Relaxed point defects in LaRu2Ge2 (I4/mmm)

Each is one defect in a periodic cell, named by the atoms that it adds and removes. Nearby atoms may have rearranged, and its site needn't be the most stable one. Unless it was free, the lattice is the bulk crystal's, which may come from another functional.

One La vacancy (Ge20La9Ru20), relaxed in r2SCAN:
49
Lattice="-8.6177 4.3089 0 -6.4633 -6.4633 -5.0678 -10.7721 -6.4633 5.0678" pbc="T T T"
Ge -17.22 -4.293 -3.677
Ge -12.942 -4.295 -3.684
Ge -8.603 -4.328 -3.678
Ru -10.766 -8.623 -2.539
Ru -17.241 -6.46 -2.535
Ru -12.919 -6.459 -2.548
Ru -8.599 -6.465 -2.515
Ru -15.08 -4.288 -2.525
Ru -10.773 -4.306 -2.55
Ru -6.463 -4.329 -2.523
Ru -12.947 -2.156 -2.522
Ru -8.623 -2.16 -2.54
Ru -10.784 0.012 -2.532
Ge -19.393 -6.462 -1.389
Ge -10.761 -6.463 -1.409
Ge -15.077 -6.448 -1.411
Ge -15.08 -2.154 -1.376
Ge -10.788 -2.152 -1.409
Ge -6.461 -2.167 -1.413
Ge -10.756 2.171 -1.385
La -21.557 -8.615 0.005
La -17.231 -8.624 0.004
La -12.928 -8.61 -0.002
La -17.23 -4.312 0.007
La -12.927 -4.309 0
La -8.623 -4.306 -0.007
La -12.926 -0.008 0.002
La -8.622 0.006 -0.004
La -4.296 -0.002 -0.005
Ge -15.097 -10.789 1.385
Ge -19.392 -6.45 1.413
Ge -15.065 -6.466 1.409
Ge -10.773 -6.464 1.376
Ge -15.092 -2.155 1.409
Ge -10.776 -2.17 1.411
Ge -6.46 -2.156 1.389
Ru -15.069 -8.63 2.532
Ru -17.231 -6.458 2.54
Ru -12.906 -6.461 2.522
Ru -19.39 -4.289 2.523
Ru -15.08 -4.311 2.55
Ru -10.773 -4.33 2.525
Ru -17.254 -2.153 2.515
Ru -12.934 -2.159 2.548
Ru -8.613 -2.158 2.535
Ru -15.087 0.005 2.539
Ge -17.25 -4.29 3.678
Ge -12.911 -4.323 3.684
Ge -8.633 -4.325 3.677

One Ru vacancy (Ge20La10Ru19), relaxed in r2SCAN:
49
Lattice="-8.6177 4.3089 0 -6.4633 -6.4633 -5.0678 -10.7721 -6.4633 5.0678" pbc="T T T"
La -15.079 -2.147 -5.037
Ge -12.907 -4.335 -3.682
Ge -8.498 -4.312 -3.537
Ru -10.787 -8.632 -2.55
Ru -17.237 -6.466 -2.529
Ru -12.932 -6.481 -2.54
Ru -8.651 -6.502 -2.536
Ru -15.076 -4.286 -2.531
Ru -10.737 -4.319 -2.538
Ru -12.897 -2.188 -2.535
Ru -8.649 -2.123 -2.533
Ru -10.808 0.009 -2.54
Ge -6.466 -2.26 -1.526
Ge -15.084 -2.045 -1.53
Ge -19.389 -6.461 -1.382
Ge -15.084 -6.457 -1.397
Ge -10.794 -6.483 -1.385
Ge -10.773 -2.154 -1.369
Ge -10.751 2.164 -1.374
La -21.55 -8.614 0.018
La -17.233 -8.622 0.033
La -12.943 -8.627 0.007
La -17.22 -4.301 -0.007
La -12.937 -4.302 -0.01
La -8.612 -4.315 -0.016
La -12.947 -0.001 -0.02
La -8.604 -0.006 -0.011
La -4.311 0 -0.005
Ge -10.773 -6.464 1.387
Ge -19.406 -6.443 1.386
Ge -15.066 -6.437 1.392
Ge -10.777 -2.15 1.392
Ge -6.476 -2.181 1.382
Ge -15.081 -2.139 1.395
Ge -10.778 2.127 1.379
Ge -15.199 -10.77 1.532
Ru -15.05 -8.583 2.54
Ru -17.236 -6.486 2.537
Ru -19.386 -4.307 2.537
Ru -15.069 -4.296 2.543
Ru -10.778 -4.307 2.517
Ru -12.93 -2.151 2.543
Ru -8.623 -2.159 2.538
Ru -17.238 -2.149 2.535
Ru -12.914 -6.449 2.551
Ru -15.095 -0.004 2.568
Ge -17.231 -4.313 3.668
Ge -12.911 -4.298 3.698
Ge -8.646 -4.31 3.693

One Ge vacancy (Ge19La10Ru20), relaxed in r2SCAN:
49
Lattice="-8.6177 4.3089 0 -6.4633 -6.4633 -5.0678 -10.7721 -6.4633 5.0678" pbc="T T T"
Ge -12.934 -4.361 -3.719
Ge -8.622 -4.374 -3.614
Ru -10.77 -8.62 -2.549
Ru -8.522 -6.581 -2.509
Ru -12.907 -6.459 -2.534
Ru -17.248 -6.444 -2.544
Ru -6.463 -4.428 -2.514
Ru -10.797 -4.329 -2.53
Ru -15.095 -3.723 -2.454
Ru -13.021 -2.264 -2.509
Ru -8.638 -2.177 -2.534
Ru -10.757 -0.012 -2.52
Ge -15.084 -6.313 -1.474
Ge -19.389 -6.454 -1.37
Ge -10.74 -6.476 -1.385
Ge -10.797 -2.169 -1.397
Ge -6.472 -2.202 -1.432
Ge -10.77 2.153 -1.406
La -8.582 -4.339 -0.054
La -12.977 -0.053 -0.08
La -21.565 -8.631 0.03
La -12.945 -8.614 -0.005
La -17.225 -4.298 0.012
La -12.931 -4.296 0.009
La -8.615 0.014 0.026
La -4.286 -0.016 0
La -17.227 -8.663 0.057
Ge -10.79 2.106 1.33
Ge -19.389 -6.477 1.387
Ge -15.089 -6.455 1.387
Ge -10.768 -6.466 1.389
Ge -15.071 -2.161 1.424
Ge -6.467 -2.16 1.385
Ge -10.764 -2.147 1.386
Ge -15.079 -10.829 1.454
Ru -15.078 -8.627 2.525
Ru -17.24 -6.481 2.532
Ru -12.93 -6.46 2.518
Ru -19.389 -4.317 2.53
Ru -10.762 -4.304 2.525
Ru -17.228 -2.154 2.54
Ru -12.914 -2.145 2.548
Ru -8.619 -2.101 2.545
Ru -15.074 -0.002 2.544
Ru -15.074 -4.31 2.562
Ge -17.239 -4.322 3.673
Ge -12.912 -4.308 3.682
Ge -8.613 -4.287 3.666
La -10.762 -6.442 4.998
